Relaxed structures from a DFT study of Pd-Si divacancy in PdSi (Pnma)

They can include metastable forms and reference structures, such as a clean host or a free molecule. Learned potentials proposed many of the starting structures, and made any amorphous part.

A periodic cell (47 Pd and 47 Si atoms), relaxed in r2SCAN:
94
Lattice="0 -10.3501 6.1305 0 10.3501 6.1305 -11.1664 0 -6.1305" pbc="T T T"
Pd -11.149 0.859 -4.965
Si -10.159 -2.6 -2.62
Si -10.174 0.856 -2.627
Si -10.157 4.34 -2.629
Pd -8.37 -4.297 -1.891
Pd -8.379 -0.889 -1.896
Pd -8.379 2.604 -1.881
Pd -11.15 -4.307 -1.153
Pd -5.603 -0.899 -1.173
Pd -5.599 2.554 -1.149
Si -7.348 4.361 -0.494
Si -7.37 -6.007 -0.4
Si -7.385 0.837 -0.444
Si -1.828 0.869 -0.436
Si -7.262 -2.601 -0.33
Si -9.354 -7.757 0.428
Si -9.356 -0.852 0.418
Si -9.337 2.586 0.439
Si -9.338 6.038 0.41
Si -9.286 -4.307 0.491
Si -3.833 -4.313 0.48
Si -3.8 -0.884 0.465
Si -3.79 2.567 0.45
Pd -5.508 -6.059 1.134
Pd -11.165 -6.024 1.17
Pd -5.574 0.72 1.191
Pd -11.158 0.859 1.168
Pd -11.142 4.308 1.171
Pd -5.565 4.297 1.163
Pd -11.161 7.761 1.182
Pd -8.383 -2.506 1.838
Pd -8.356 -9.47 1.883
Pd -8.367 -6.095 1.876
Pd -2.829 -2.607 1.868
Pd -8.369 0.861 1.88
Pd -2.77 0.869 1.902
Pd -8.346 4.316 1.873
Pd -2.783 4.302 1.897
Pd -8.355 7.759 1.87
Si -6.553 -7.665 2.631
Si -0.97 -4.319 2.644
Si -6.485 -1.162 2.553
Si -0.986 -0.87 2.625
Si -6.556 2.53 2.594
Si -0.967 2.597 2.628
Si -6.551 6.033 2.625
Si -6.557 9.515 2.622
Si -4.72 -2.58 3.392
Si -4.619 -9.476 3.502
Si -4.706 -5.974 3.473
Si -10.16 -2.608 3.507
Si -4.624 0.826 3.492
Si -10.168 0.859 3.509
Si -10.164 4.33 3.504
Si -4.625 4.303 3.495
Si -4.606 7.757 3.513
Pd -2.819 -7.736 4.248
Pd -8.4 -4.304 4.249
Pd -2.814 -4.317 4.233
Pd -8.351 -0.899 4.217
Pd -2.828 -0.891 4.223
Pd -8.383 2.599 4.233
Pd -2.801 2.586 4.245
Pd -2.828 6.024 4.246
Pd -2.812 9.495 4.245
Pd -5.606 2.565 4.922
Pd -0.011 -7.758 4.952
Pd -5.567 -4.272 4.952
Pd -0.021 -0.87 4.953
Pd -5.589 -0.808 5.022
Pd -0.008 2.595 4.955
Pd -0.041 6.035 4.971
Pd -5.611 6.065 4.984
Si -7.346 -2.612 5.645
Si -1.821 -6.021 5.688
Si -1.827 -2.6 5.689
Si -7.39 0.853 5.668
Si -1.817 0.851 5.682
Si -1.83 4.318 5.711
Si -1.833 7.752 5.697
Si -3.787 -4.308 6.562
Si -9.331 -0.862 6.556
Si -3.764 -0.853 6.573
Si -3.795 2.605 6.57
Pd -5.562 -2.569 7.325
Pd -0.006 -2.592 7.31
Pd -5.573 0.924 7.323
Pd -2.774 -2.586 8.037
Pd -2.778 0.881 8.028
Pd -2.776 4.309 8.043
Si -0.999 -4.318 8.763
Si -0.982 -0.864 8.763
Si -0.988 2.592 8.759
Pd -0.003 -0.866 11.089

A periodic cell (47 Pd and 47 Si atoms), relaxed in r2SCAN:
94
Lattice="0 -10.3501 6.1305 0 10.3501 6.1305 -11.1664 0 -6.1305" pbc="T T T"
Pd -11.159 0.836 -4.954
Si -10.178 -2.587 -2.651
Si -10.194 0.859 -2.631
Si -10.174 4.316 -2.634
Pd -8.386 -4.303 -1.892
Pd -8.386 -0.872 -1.892
Pd -8.381 2.576 -1.889
Pd -5.606 2.528 -1.154
Pd -5.604 -0.956 -1.149
Si -7.381 4.329 -0.46
Si -7.37 -5.996 -0.433
Si -7.332 -2.587 -0.359
Si -7.37 0.821 -0.433
Si -1.833 0.763 -0.43
Si -9.363 -7.766 0.44
Si -9.366 -4.314 0.431
Si -9.366 -0.861 0.431
Si -3.719 -0.946 0.435
Si -3.784 2.538 0.434
Si -9.363 2.591 0.44
Si -9.369 6.06 0.428
Pd -11.162 -6.025 1.163
Pd -5.556 -5.889 1.187
Pd -11.151 -2.587 1.175
Pd -5.556 0.715 1.187
Pd -11.162 0.851 1.163
Pd -11.159 4.339 1.177
Pd -5.574 4.283 1.18
Pd -11.129 7.763 1.198
Pd -8.357 -9.49 1.881
Pd -8.368 -6.057 1.883
Pd -8.381 -2.587 1.88
Pd -2.813 -2.587 1.902
Pd -8.368 0.882 1.883
Pd -2.784 0.886 1.917
Pd -8.357 4.315 1.881
Pd -2.781 4.277 1.856
Pd -8.323 7.763 1.898
Si -6.544 -7.704 2.614
Si -1.016 -4.271 2.59
Si -6.515 -4.12 2.574
Si -6.515 -1.055 2.573
Si -1.016 -0.903 2.59
Si -6.544 2.529 2.613
Si -0.984 2.587 2.619
Si -6.55 6.033 2.629
Si -6.55 9.493 2.629
Si -4.706 -2.587 3.301
Si -4.598 -9.528 3.509
Si -4.615 -6.052 3.532
Si -10.174 0.859 3.497
Si -4.615 0.878 3.532
Si -10.194 4.316 3.5
Si -4.598 4.353 3.509
Si -4.55 7.763 3.51
Si -10.245 -2.587 3.569
Pd -2.812 -7.805 4.249
Pd -8.358 -4.297 4.218
Pd -2.826 -4.32 4.24
Pd -8.357 -0.878 4.218
Pd -2.826 -0.855 4.24
Pd -8.381 2.599 4.241
Pd -2.812 2.631 4.249
Pd -2.872 6.014 4.203
Pd -2.872 9.511 4.203
Pd -0.027 -4.301 4.94
Pd -0.027 -0.874 4.94
Pd -0.003 5.979 4.939
Pd -0.016 -7.784 4.952
Pd -5.599 -4.307 4.985
Pd -5.599 -0.868 4.985
Pd -5.606 2.647 4.976
Pd -0.016 2.609 4.952
Pd -5.603 6.132 4.982
Si -1.822 -6.053 5.668
Si -7.369 -2.587 5.695
Si -1.825 -2.587 5.682
Si -7.381 0.846 5.671
Si -1.822 0.878 5.668
Si -1.833 4.413 5.701
Si -3.766 -4.32 6.561
Si -9.369 -0.884 6.558
Si -3.766 -0.855 6.561
Si -3.784 2.637 6.565
Si -3.719 6.122 6.566
Pd -5.547 -2.587 7.322
Pd -5.574 0.892 7.31
Pd -2.754 -2.587 8.023
Pd -2.781 0.899 7.987
Pd -2.784 4.289 8.047
Si -0.984 2.589 8.749
Si -1.006 -4.306 8.796
Si -1.006 -0.869 8.796
Pd -0.003 -0.803 11.069

A periodic cell (47 Pd and 47 Si atoms), relaxed in r2SCAN:
94
Lattice="0 -10.3501 6.1305 0 10.3501 6.1305 -11.1664 0 -6.1305" pbc="T T T"
Pd -11.121 0.866 -4.972
Si -10.174 -2.585 -2.626
Si -10.163 0.857 -2.636
Si -10.186 4.308 -2.632
Pd -8.38 -4.312 -1.891
Pd -8.374 -0.885 -1.902
Pd -8.38 2.593 -1.901
Pd -5.596 -0.933 -1.168
Pd -5.607 2.578 -1.17
Si -7.376 4.338 -0.469
Si -7.36 -6.024 -0.435
Si -7.296 -2.591 -0.375
Si -7.377 0.839 -0.445
Si -1.833 0.858 -0.396
Si -9.341 -7.765 0.426
Si -9.345 -4.311 0.439
Si -9.341 -0.842 0.426
Si -9.348 2.58 0.432
Si -9.341 6.025 0.431
Si -3.79 -4.303 0.477
Si -3.834 -0.839 0.516
Si -3.839 2.525 0.493
Pd -11.162 -6.04 1.165
Pd -5.571 -5.881 1.225
Pd -11.14 -2.581 1.18
Pd -5.607 0.768 1.159
Pd -11.151 4.306 1.169
Pd -5.577 4.315 1.164
Pd -11.163 7.77 1.176
Pd -2.799 -2.569 1.847
Pd -8.336 -9.481 1.875
Pd -8.374 -6.054 1.877
Pd -8.329 -2.563 1.862
Pd -8.365 0.885 1.888
Pd -2.765 0.873 1.889
Pd -8.341 4.287 1.879
Pd -2.794 4.273 1.881
Pd -8.358 7.753 1.883
Si -6.54 -7.706 2.611
Si -0.981 -4.315 2.624
Si -6.467 -4.05 2.592
Si -6.498 -0.949 2.609
Si -1 -0.836 2.628
Si -1.008 2.568 2.63
Si -6.548 6.003 2.646
Si -6.546 9.484 2.623
Si -6.456 2.496 2.656
Si -4.679 -2.493 3.352
Si -4.626 -9.497 3.503
Si -4.611 -6.016 3.536
Si -10.181 -2.584 3.506
Si -10.192 0.863 3.488
Si -4.625 4.239 3.51
Si -10.169 4.314 3.498
Si -4.579 7.745 3.518
Pd -8.361 -4.283 4.208
Pd -2.815 -4.282 4.231
Pd -8.384 -0.857 4.216
Pd -2.811 -0.948 4.242
Pd -8.382 2.588 4.229
Pd -2.816 6.002 4.243
Pd -2.814 -7.779 4.264
Pd -2.805 2.651 4.266
Pd -2.818 9.507 4.257
Pd -0.004 -0.862 4.949
Pd 0 2.579 4.95
Pd -0.017 -7.76 4.952
Pd -5.597 -4.273 4.982
Pd -0.016 -4.31 4.96
Pd -5.66 -0.904 5.01
Pd -5.66 2.63 5.007
Pd -0.005 6.038 4.957
Pd -5.598 6.073 4.974
Si -1.886 0.847 5.616
Si -1.835 -6.032 5.683
Si -7.363 -2.576 5.692
Si -1.809 -2.588 5.7
Si -7.341 0.853 5.651
Si -1.821 4.311 5.714
Si -1.832 7.76 5.68
Si -3.788 -0.849 6.522
Si -3.809 2.595 6.544
Si -3.764 -4.315 6.572
Si -9.339 -0.858 6.56
Pd -5.557 0.875 7.3
Pd -0.02 0.855 7.274
Pd -5.553 -2.622 7.356
Pd -2.765 -2.578 8.032
Pd -2.789 0.875 8.021
Pd -2.778 4.286 8.042
Si -0.999 -4.322 8.752
Si -1.004 -0.843 8.757
Si -0.993 2.573 8.757
Pd -0.015 -0.864 11.088

A periodic cell (47 Pd and 47 Si atoms), relaxed in r2SCAN:
94
Lattice="0 -10.3501 6.1305 0 10.3501 6.1305 -11.1664 0 -6.1305" pbc="T T T"
Si -10.165 -2.582 -2.624
Si -10.181 0.85 -2.645
Si -10.167 4.304 -2.63
Pd -8.382 -4.283 -1.893
Pd -8.371 -0.88 -1.897
Pd -8.381 2.562 -1.903
Pd -11.164 -7.768 -1.183
Pd -5.642 -0.921 -1.101
Pd -5.659 2.564 -1.123
Si -7.347 0.831 -0.452
Si -1.864 0.865 -0.485
Si -7.349 4.306 -0.474
Si -7.382 -6.005 -0.439
Si -7.289 -2.583 -0.367
Si -9.341 -7.779 0.432
Si -9.35 -4.335 0.439
Si -9.342 -0.852 0.425
Si -3.783 -0.839 0.435
Si -9.341 2.586 0.427
Si -3.803 2.56 0.406
Si -9.343 6.047 0.432
Si -3.806 -4.299 0.483
Pd -0.003 0.865 1.148
Pd -11.16 -6.037 1.166
Pd -5.579 -5.931 1.179
Pd -11.15 -2.586 1.174
Pd -5.563 0.769 1.198
Pd -11.129 0.859 1.152
Pd -11.153 4.306 1.165
Pd -5.562 4.324 1.199
Pd -11.164 7.764 1.178
Pd -8.349 -9.498 1.876
Pd -8.35 -6.088 1.885
Pd -8.351 -2.594 1.856
Pd -2.801 -2.573 1.857
Pd -8.349 0.881 1.878
Pd -2.777 0.891 1.909
Pd -8.354 4.317 1.872
Pd -2.784 4.299 1.891
Pd -8.344 7.78 1.887
Si -0.991 -4.316 2.622
Si -6.516 -4.171 2.574
Si -6.507 -1.036 2.566
Si -0.99 -0.849 2.627
Si -6.538 2.563 2.62
Si -0.99 2.582 2.628
Si -6.546 6.053 2.641
Si -6.463 -7.793 2.651
Si -6.471 9.536 2.664
Si -4.728 -2.61 3.272
Si -4.621 -6.13 3.533
Si -10.194 -2.583 3.499
Si -10.164 0.86 3.494
Si -4.617 0.866 3.538
Si -10.184 4.312 3.492
Si -4.614 4.344 3.515
Si -4.601 7.856 3.516
Pd -8.369 -4.321 4.212
Pd -2.826 -4.315 4.225
Pd -8.364 -0.88 4.204
Pd -2.826 -0.86 4.239
Pd -8.38 2.596 4.231
Pd -2.816 6.05 4.246
Pd -2.802 -7.718 4.262
Pd -2.812 2.59 4.265
Pd -2.805 9.447 4.263
Pd -0.015 2.588 4.949
Pd -5.603 -4.327 4.961
Pd -0.02 -4.311 4.954
Pd -11.158 -0.856 4.952
Pd -5.603 -0.904 4.964
Pd -0.022 -0.87 4.954
Pd -5.605 2.635 4.97
Pd -0.006 6.031 4.955
Pd -5.598 6.123 4.971
Si -1.824 -6.028 5.682
Si -7.38 -2.601 5.688
Si -1.834 -2.587 5.685
Si -7.362 0.841 5.659
Si -1.832 0.853 5.709
Si -1.84 4.322 5.706
Si -1.816 7.767 5.689
Si -3.775 -4.304 6.562
Si -9.335 -0.86 6.554
Si -3.805 -0.833 6.592
Si -3.832 2.559 6.625
Pd -5.565 -2.608 7.309
Pd -5.601 0.86 7.287
Pd -2.778 -2.561 8.024
Pd -2.776 0.862 7.998
Pd -2.787 4.269 8.029
Si -1.001 -4.32 8.752
Si -1.016 -0.83 8.757
Si -1.009 2.557 8.754

A periodic cell (47 Pd and 47 Si atoms), relaxed in r2SCAN:
94
Lattice="0 -10.3501 6.1305 0 10.3501 6.1305 -11.1664 0 -6.1305" pbc="T T T"
Pd -11.155 0.85 -4.974
Si -10.184 -2.584 -2.631
Si -10.19 0.851 -2.638
Si -10.182 4.327 -2.62
Pd -8.371 -4.285 -1.887
Pd -8.412 -0.883 -1.901
Pd -8.381 2.578 -1.895
Pd -5.618 -0.889 -1.198
Pd -5.594 2.537 -1.172
Si -7.367 4.33 -0.471
Si -7.372 -6.005 -0.438
Si -7.282 -2.554 -0.359
Si -7.366 0.822 -0.436
Si -1.905 0.792 -0.393
Si -9.359 -7.776 0.437
Si -9.345 -4.322 0.431
Si -9.364 -0.855 0.427
Si -9.348 2.585 0.427
Si -9.356 6.046 0.421
Si -3.808 -4.213 0.5
Si -3.779 2.486 0.453
Pd -11.158 -6.054 1.167
Pd -5.568 -5.922 1.191
Pd -11.143 -2.594 1.164
Pd -11.165 0.865 1.154
Pd -5.584 0.875 1.204
Pd -11.148 4.323 1.163
Pd -5.572 4.263 1.177
Pd -11.149 7.766 1.166
Pd -8.354 -9.493 1.879
Pd -8.367 -6.063 1.886
Pd -8.353 -2.587 1.857
Pd -2.708 -2.611 1.924
Pd -8.383 0.882 1.883
Pd -2.729 0.879 1.938
Pd -8.356 4.32 1.88
Pd -2.788 4.285 1.886
Pd -8.355 7.758 1.883
Si -6.466 -1.02 2.472
Si -6.537 -7.726 2.619
Si -0.996 -4.309 2.626
Si -6.511 -4.139 2.578
Si -1.022 -0.863 2.607
Si -6.558 2.557 2.642
Si -1.011 2.57 2.622
Si -6.543 6.024 2.628
Si -6.559 9.485 2.647
Si -4.707 -2.558 3.218
Si -4.569 -9.533 3.543
Si -4.613 -6.039 3.533
Si -10.192 -2.582 3.5
Si -4.6 0.844 3.489
Si -10.183 0.852 3.501
Si -10.174 4.309 3.506
Si -4.618 4.338 3.52
Si -4.555 7.811 3.537
Pd -2.801 -7.768 4.237
Pd -8.367 -4.297 4.213
Pd -8.342 -0.878 4.188
Pd -2.84 -0.887 4.229
Pd -8.381 2.594 4.245
Pd -2.813 6.022 4.237
Pd -2.778 9.493 4.209
Pd -2.818 -4.345 4.264
Pd -2.823 2.629 4.271
Pd -0.038 -0.864 4.947
Pd -0.016 2.594 4.944
Pd -0.02 -7.782 4.952
Pd -5.602 -4.289 4.972
Pd -0.014 -4.317 4.952
Pd -5.598 -0.885 4.973
Pd -5.604 2.611 4.983
Pd -5.585 6.139 4.979
Pd -0.029 6.062 4.956
Si -1.83 -6.063 5.698
Si -7.367 -2.578 5.686
Si -1.828 -2.603 5.684
Si -7.36 0.831 5.663
Si -1.838 0.861 5.67
Si -1.838 4.349 5.72
Si -1.921 7.826 5.738
Si -9.337 -0.865 6.539
Si -3.781 -4.329 6.568
Si -3.769 -0.874 6.557
Si -3.791 2.618 6.586
Pd -5.556 -2.587 7.333
Pd -5.569 0.865 7.327
Pd -2.762 -2.609 8.017
Pd -2.781 0.878 8.004
Pd -2.772 4.314 8.038
Si -0.991 -0.859 8.746
Si -0.991 -4.327 8.756
Si -0.981 2.59 8.752
Pd -0.005 -0.865 11.079

A periodic cell (47 Pd and 47 Si atoms), relaxed in r2SCAN:
94
Lattice="0 -10.3501 6.1305 0 10.3501 6.1305 -11.1664 0 -6.1305" pbc="T T T"
Pd -11.154 0.851 -4.967
Si -10.16 -2.589 -2.633
Si -10.186 0.856 -2.638
Si -10.164 4.32 -2.629
Pd -8.387 -4.326 -1.913
Pd -8.387 -0.852 -1.913
Pd -8.374 2.601 -1.893
Pd -5.613 -0.939 -1.171
Pd -5.606 2.571 -1.149
Si -7.356 4.34 -0.467
Si -7.375 -6.017 -0.435
Si -7.349 -2.589 -0.413
Si -7.375 0.838 -0.435
Si -1.842 0.862 -0.429
Si -9.353 -7.758 0.433
Si -9.343 -4.324 0.43
Si -9.343 -0.854 0.43
Si -9.353 2.58 0.433
Si -9.322 6.031 0.413
Si -3.83 -4.243 0.488
Si -3.83 -0.935 0.487
Si -3.808 2.545 0.469
Pd -5.588 -5.824 1.207
Pd -5.587 0.646 1.208
Pd -11.154 4.321 1.164
Pd -5.563 4.265 1.199
Pd -11.096 7.761 1.158
Pd -8.382 -2.589 1.838
Pd -2.75 -2.589 1.827
Pd -8.355 -9.467 1.872
Pd -8.373 -6.064 1.871
Pd -2.79 0.835 1.898
Pd -8.372 0.886 1.871
Pd -8.355 4.289 1.872
Pd -2.786 4.296 1.904
Pd -8.339 7.761 1.882
Si -6.525 -7.662 2.621
Si -0.998 -4.287 2.626
Si -0.998 -0.891 2.626
Si -6.525 2.484 2.62
Si -0.994 2.579 2.623
Si -6.556 6.02 2.616
Si -6.556 9.502 2.616
Si -6.342 -3.882 2.658
Si -6.342 -1.296 2.658
Si -4.624 -9.491 3.519
Si -4.635 -5.951 3.527
Si -10.189 -2.589 3.491
Si -4.634 0.773 3.527
Si -10.164 0.852 3.502
Si -10.186 4.316 3.493
Si -4.624 4.313 3.519
Si -4.589 7.761 3.494
Pd -8.358 -4.291 4.195
Pd -8.358 -0.887 4.195
Pd -8.374 2.571 4.237
Pd -2.816 -7.74 4.253
Pd -2.799 -4.375 4.256
Pd -2.799 -0.803 4.256
Pd -2.816 2.562 4.253
Pd -2.817 6.031 4.254
Pd -2.817 9.492 4.254
Pd -0.011 -7.771 4.952
Pd -5.634 -4.301 5.001
Pd -0.003 -4.303 4.951
Pd -5.634 -0.877 5.001
Pd -0.003 -0.875 4.951
Pd -5.606 2.601 4.982
Pd -0.011 2.593 4.952
Pd -0.009 6.032 4.952
Pd -5.613 6.111 4.959
Si -1.872 -2.589 5.631
Si -1.82 -6.043 5.702
Si -7.358 -2.589 5.674
Si -7.356 0.833 5.664
Si -1.82 0.865 5.702
Si -1.842 4.31 5.702
Si -1.804 7.761 5.704
Si -3.778 -4.309 6.543
Si -9.321 -0.859 6.544
Si -3.778 -0.87 6.543
Si -3.808 2.627 6.6
Pd 0 -6.033 7.296
Pd -5.553 -2.589 7.322
Pd -0.023 -2.589 7.288
Pd -5.563 0.907 7.33
Pd 0 0.854 7.296
Pd -2.767 -2.589 8.03
Pd -2.787 0.876 8.034
Pd -2.79 4.337 8.028
Si -1.001 -4.315 8.755
Si -1.001 -0.863 8.755
Si -0.994 2.593 8.753
Pd -0.009 -0.86 11.082

A periodic cell (47 Pd and 47 Si atoms), relaxed in r2SCAN:
94
Lattice="0 -10.3501 6.1305 0 10.3501 6.1305 -11.1664 0 -6.1305" pbc="T T T"
Pd -11.146 0.866 -4.954
Si -10.145 -2.581 -2.612
Si -10.151 0.847 -2.632
Si -10.149 4.31 -2.634
Pd -8.457 -4.349 -1.952
Pd -8.438 -0.836 -1.944
Pd -8.371 2.57 -1.888
Pd -5.584 -0.867 -1.194
Pd -5.596 2.516 -1.162
Pd -11.165 2.578 -1.176
Si -7.299 -5.898 -0.484
Si -7.371 4.331 -0.478
Si -7.375 0.763 -0.446
Si -1.821 0.855 -0.421
Pd -6.305 -3.542 -0.138
Si -4.004 -4.149 0.35
Si -9.32 -7.727 0.402
Si -9.236 -4.253 0.38
Si -9.29 -0.898 0.38
Si -9.325 2.566 0.432
Si -9.322 6.03 0.407
Si -3.817 -0.897 0.466
Si -3.804 2.586 0.473
Pd -5.564 4.296 1.144
Pd -11.139 -6.017 1.164
Pd -5.561 -5.947 1.212
Pd -11.161 -2.589 1.182
Pd -5.568 0.721 1.199
Pd -11.156 0.861 1.175
Pd -11.153 4.316 1.169
Pd -11.153 7.766 1.18
Pd -8.341 -9.448 1.845
Pd -8.335 4.298 1.846
Pd -8.351 -6.07 1.868
Pd -8.408 -2.55 1.872
Pd -2.799 -2.611 1.853
Pd -8.365 0.857 1.883
Pd -2.773 0.875 1.911
Pd -2.798 4.318 1.903
Pd -8.345 7.755 1.882
Si -6.518 -3.993 2.41
Si -6.512 -1.089 2.543
Si -6.541 -7.733 2.621
Si -0.982 -4.303 2.633
Si -0.988 -0.87 2.635
Si -6.542 2.539 2.592
Si -0.976 2.608 2.618
Si -6.563 9.475 2.65
Si -6.478 6.017 2.851
Si -4.674 -2.576 3.361
Si -4.62 -9.534 3.491
Si -4.615 -6.055 3.525
Si -10.182 -2.584 3.506
Si -10.165 0.861 3.504
Si -4.623 0.897 3.541
Si -10.171 4.32 3.49
Si -4.655 4.457 3.522
Si -4.766 7.472 3.844
Pd -8.353 -4.298 4.186
Pd -2.818 -4.3 4.247
Pd -8.352 -0.876 4.229
Pd -8.384 2.604 4.216
Pd -2.812 -7.762 4.251
Pd -2.827 -0.878 4.253
Pd -2.794 2.579 4.253
Pd -2.803 6.017 4.28
Pd -2.79 9.511 4.263
Pd -5.59 -4.3 4.938
Pd -0.008 -7.756 4.952
Pd -0.014 -4.301 4.961
Pd -11.161 -0.853 4.965
Pd -5.589 -0.875 4.979
Pd -0.025 -0.869 4.967
Pd -5.603 2.71 4.953
Pd -0.011 6.026 4.955
Si -7.36 0.876 5.644
Si -1.811 -6.029 5.691
Si -7.363 -2.607 5.708
Si -1.841 -2.59 5.734
Si -1.824 0.852 5.691
Si -1.825 4.306 5.706
Si -1.808 7.764 5.682
Si -3.807 -4.299 6.574
Si -9.321 -0.857 6.567
Si -3.804 -0.912 6.613
Si -3.805 2.639 6.586
Pd -5.568 0.884 7.287
Pd -5.582 -2.624 7.355
Pd -2.792 0.863 8.017
Pd -2.791 4.373 8.015
Pd -2.83 -2.617 8.089
Si -1.012 2.602 8.744
Si -0.984 -4.315 8.753
Si -1.002 -0.866 8.755

A periodic cell (47 Pd and 47 Si atoms), relaxed in r2SCAN:
94
Lattice="0 -10.3501 6.1305 0 10.3501 6.1305 -11.1664 0 -6.1305" pbc="T T T"
Pd -11.149 0.888 -4.95
Si -10.149 -2.586 -2.621
Si -10.154 0.854 -2.607
Si -10.161 4.354 -2.641
Pd -8.368 -4.275 -1.872
Pd -8.391 -0.849 -1.924
Pd -8.39 2.649 -1.905
Pd -11.158 -0.876 -1.157
Pd -5.625 -0.902 -1.185
Pd -5.606 2.59 -1.172
Pd -11.128 -4.28 -1.134
Si -7.395 0.866 -0.475
Si -7.377 4.375 -0.488
Si -7.381 -6.024 -0.441
Si -1.823 0.871 -0.435
Si -7.29 -2.574 -0.134
Si -9.338 -7.697 0.422
Si -9.267 -1.065 0.447
Si -9.328 2.547 0.445
Si -3.803 2.583 0.44
Si -9.354 6.049 0.426
Si -3.82 -4.298 0.475
Si -3.804 -0.865 0.45
Si -9.174 -4.056 0.596
Pd -5.523 -6.022 1.128
Pd -11.118 -2.582 1.2
Pd -5.583 0.756 1.162
Pd -11.14 4.319 1.185
Pd -5.584 4.312 1.166
Pd -11.161 7.772 1.185
Pd -8.358 -9.426 1.87
Pd -8.362 -5.985 1.852
Pd -2.822 -2.579 1.861
Pd -8.37 0.728 1.862
Pd -2.778 0.887 1.897
Pd -8.354 4.311 1.871
Pd -2.802 4.316 1.886
Pd -8.35 7.78 1.875
Pd -6.758 -3.446 2.053
Si -6.677 -1.093 2.513
Si -6.57 -7.661 2.6
Si -0.974 -0.847 2.632
Si -6.577 2.53 2.58
Si -0.976 2.615 2.627
Si -6.565 6.053 2.635
Si -6.561 9.515 2.618
Si -0.958 -4.306 2.655
Si -4.774 -2.658 3.29
Si -10.11 -2.585 3.444
Si -4.638 -9.475 3.496
Si -4.688 -5.974 3.46
Si -10.174 0.844 3.493
Si -4.638 0.815 3.472
Si -4.637 4.322 3.503
Si -10.142 4.357 3.531
Si -4.606 7.772 3.496
Pd -2.812 -7.738 4.244
Pd -2.81 -4.296 4.215
Pd -8.403 -0.92 4.232
Pd -2.817 -0.861 4.216
Pd -8.392 2.561 4.196
Pd -2.804 2.598 4.241
Pd -2.831 6.039 4.24
Pd -2.821 9.502 4.235
Pd -8.43 -4.26 4.257
Pd -0.006 -7.745 4.945
Pd -5.587 -4.28 4.927
Pd -5.604 -0.871 4.932
Pd -5.615 2.563 4.914
Pd -0.007 2.602 4.954
Pd -5.616 6.101 4.979
Pd -0.04 6.055 4.958
Si -1.806 -6.004 5.674
Si -7.374 -2.608 5.669
Si -1.815 -2.584 5.677
Si -7.401 0.845 5.663
Si -1.811 0.854 5.671
Si -1.814 4.329 5.702
Si -1.822 7.769 5.689
Si -3.794 -4.299 6.537
Si -3.789 -0.852 6.544
Si -9.354 -0.834 6.576
Si -3.808 2.612 6.561
Pd -0.002 -6.036 7.309
Pd -5.558 -2.57 7.3
Pd -5.58 0.892 7.29
Pd -0.003 0.889 7.302
Pd -2.759 -2.576 8.018
Pd -2.797 0.884 8.013
Pd -2.777 4.311 8.032
Si -0.997 -4.312 8.755
Si -0.984 -0.843 8.756
Si -0.987 2.599 8.754
Pd -0.02 -0.859 11.093

A periodic cell (47 Pd and 47 Si atoms), relaxed in r2SCAN:
94
Lattice="0 -10.3501 6.1305 0 10.3501 6.1305 -11.1664 0 -6.1305" pbc="T T T"
Pd -11.162 0.857 -4.969
Si -10.151 -2.573 -2.623
Si -10.179 0.865 -2.643
Si -10.181 4.324 -2.635
Pd -8.367 -4.298 -1.9
Pd -8.363 -0.846 -1.892
Pd -8.382 2.596 -1.909
Pd -11.157 -4.301 -1.186
Pd -11.146 -0.857 -1.173
Pd -5.587 2.641 -1.233
Pd -5.575 -0.897 -1.103
Si -7.373 -6.009 -0.44
Si -7.309 -2.557 -0.387
Si -1.865 0.836 -0.437
Si -7.367 0.881 -0.433
Si -7.366 4.318 -0.446
Si -9.343 -4.301 0.425
Si -3.736 2.545 0.436
Si -9.372 2.605 0.419
Si -9.353 6.044 0.445
Si -9.342 -7.757 0.455
Si -3.782 -4.234 0.468
Si -9.306 -0.83 0.457
Si -4.591 -1.194 1.128
Pd -5.537 1.035 1.115
Pd -11.152 -6.052 1.168
Pd -5.561 -5.894 1.179
Pd -11.162 0.859 1.158
Pd -5.559 4.23 1.21
Pd -11.156 4.333 1.161
Pd -11.104 7.771 1.16
Pd -8.369 -2.579 1.841
Pd -2.732 -2.511 1.804
Pd -8.344 -9.488 1.875
Pd -8.347 -6.007 1.885
Pd -2.811 0.721 1.876
Pd -8.383 0.949 1.861
Pd -8.359 4.304 1.888
Pd -2.776 4.316 1.892
Pd -8.335 7.769 1.894
Si -6.527 -7.708 2.595
Si -1.01 -4.272 2.616
Si -0.983 -0.875 2.636
Si -1.04 2.552 2.598
Si -6.535 6.01 2.624
Si -6.489 -4.202 2.705
Si -6.559 2.523 2.68
Si -6.528 9.502 2.653
Si -6.179 -1.814 2.786
Si -4.58 -9.506 3.539
Si -4.605 -5.922 3.508
Si -10.194 -2.566 3.492
Si -10.152 0.847 3.501
Si -4.664 0.783 3.491
Si -10.182 4.321 3.501
Si -4.604 4.315 3.522
Si -4.558 7.808 3.538
Pd -2.791 -7.728 4.233
Pd -8.415 -4.326 4.245
Pd -8.327 -0.911 4.186
Pd -2.825 2.557 4.239
Pd -2.808 6.045 4.242
Pd -2.784 9.5 4.198
Pd -2.786 -4.373 4.259
Pd -2.802 -0.822 4.258
Pd -8.382 2.569 4.262
Pd -0.022 2.603 4.935
Pd -0.003 -7.78 4.954
Pd -5.657 -4.33 5.044
Pd -5.611 -0.903 4.974
Pd -5.601 2.611 4.994
Pd -5.594 6.106 4.964
Pd -0.024 6.052 4.953
Si -1.855 -2.588 5.633
Si -1.802 -6.041 5.698
Si -7.357 -2.594 5.696
Si -7.351 0.806 5.662
Si -1.82 0.863 5.686
Si -1.84 4.317 5.689
Si -1.837 7.821 5.696
Si -3.776 -4.312 6.541
Si -9.314 -0.863 6.523
Si -3.77 -0.876 6.545
Si -3.789 2.626 6.592
Pd -5.549 -2.591 7.345
Pd -0.003 -2.578 7.284
Pd -5.555 0.873 7.319
Pd -2.764 -2.608 8.013
Pd -2.776 0.891 8.011
Pd -2.774 4.351 8.019
Si -0.98 -4.308 8.748
Si -1 -0.859 8.741
Si -0.975 2.59 8.748
Pd -0.013 -0.847 11.083
